Relaxed structures: V6RhCu

One point defect at a time was put into V6RhCu: Cu vacancy; V-on-Cu antisite; Rh vacancy. The perfect cell has 32 atoms. Its lattice was held, and the atoms relaxed.

V6RhCu (Pm-3), relaxed in r2SCAN:
{"group": "Pm-3", "cell": {"a": 4.712}, "sites": [["Cu", "1b", 0.5, 0.5, 0.5], ["Rh", "1a", 0, 0, 0], ["V", "6g", 0, 0.2507, 0.5]]}

V6RhCu (Pm-3), relaxed in PBEsol:
{"group": "Pm-3", "cell": {"a": 4.684}, "sites": [["Cu", "1b", 0.5, 0.5, 0.5], ["Rh", "1a", 0, 0, 0], ["V", "6g", 0, 0.2503, 0.5]]}

A neutral Cu vacancy in V6RhCu (Pm-3), 32-atom cell, relaxed in r2SCAN:
{"group": "Im-3", "cell": {"a": 9.424}, "sites": [["Cu", "6b", 0, 0, 0.5], ["Rh", "8c", 0.25, 0.25, 0.25], ["V", "24g", 0, 0.2492, 0.124], ["V", "24g", 0, 0.251, 0.3751]]}

A neutral Cu vacancy in V6RhCu (Pm-3), 32-atom cell, relaxed in PBEsol:
{"group": "Im-3", "cell": {"a": 9.367}, "sites": [["Cu", "6b", 0, 0, 0.5], ["Rh", "8c", 0.25, 0.25, 0.25], ["V", "24g", 0, 0.2489, 0.1241], ["V", "24g", 0, 0.251, 0.3748]]}

A neutral V-on-Cu antisite in V6RhCu (Pm-3), 32-atom cell, relaxed in r2SCAN:
{"group": "Im-3", "cell": {"a": 9.424}, "sites": [["Cu", "6b", 0, 0, 0.5], ["Rh", "8c", 0.25, 0.25, 0.25], ["V", "2a", 0, 0, 0], ["V", "24g", 0, 0.2487, 0.1251], ["V", "24g", 0, 0.25, 0.3766]]}

A neutral V-on-Cu antisite in V6RhCu (Pm-3), 32-atom cell, relaxed in PBEsol:
{"group": "Im-3", "cell": {"a": 9.367}, "sites": [["Cu", "6b", 0, 0, 0.5], ["Rh", "8c", 0.25, 0.25, 0.25], ["V", "2a", 0, 0, 0], ["V", "24g", 0, 0.2488, 0.1249], ["V", "24g", 0, 0.25, 0.3764]]}

A neutral Rh vacancy in V6RhCu (Pm-3), 32-atom cell, relaxed in r2SCAN:
{"group": "Im-3", "cell": {"a": 9.424}, "sites": [["Cu", "8c", 0.25, 0.25, 0.25], ["Rh", "6b", 0, 0, 0.5], ["V", "24g", 0, 0.1251, 0.2446], ["V", "24g", 0, 0.3751, 0.252]]}

A neutral Rh vacancy in V6RhCu (Pm-3), 32-atom cell, relaxed in PBEsol:
{"group": "Im-3", "cell": {"a": 9.367}, "sites": [["Cu", "8c", 0.25, 0.25, 0.25], ["Rh", "6b", 0, 0, 0.5], ["V", "24g", 0, 0.1247, 0.2451], ["V", "24g", 0, 0.375, 0.252]]}
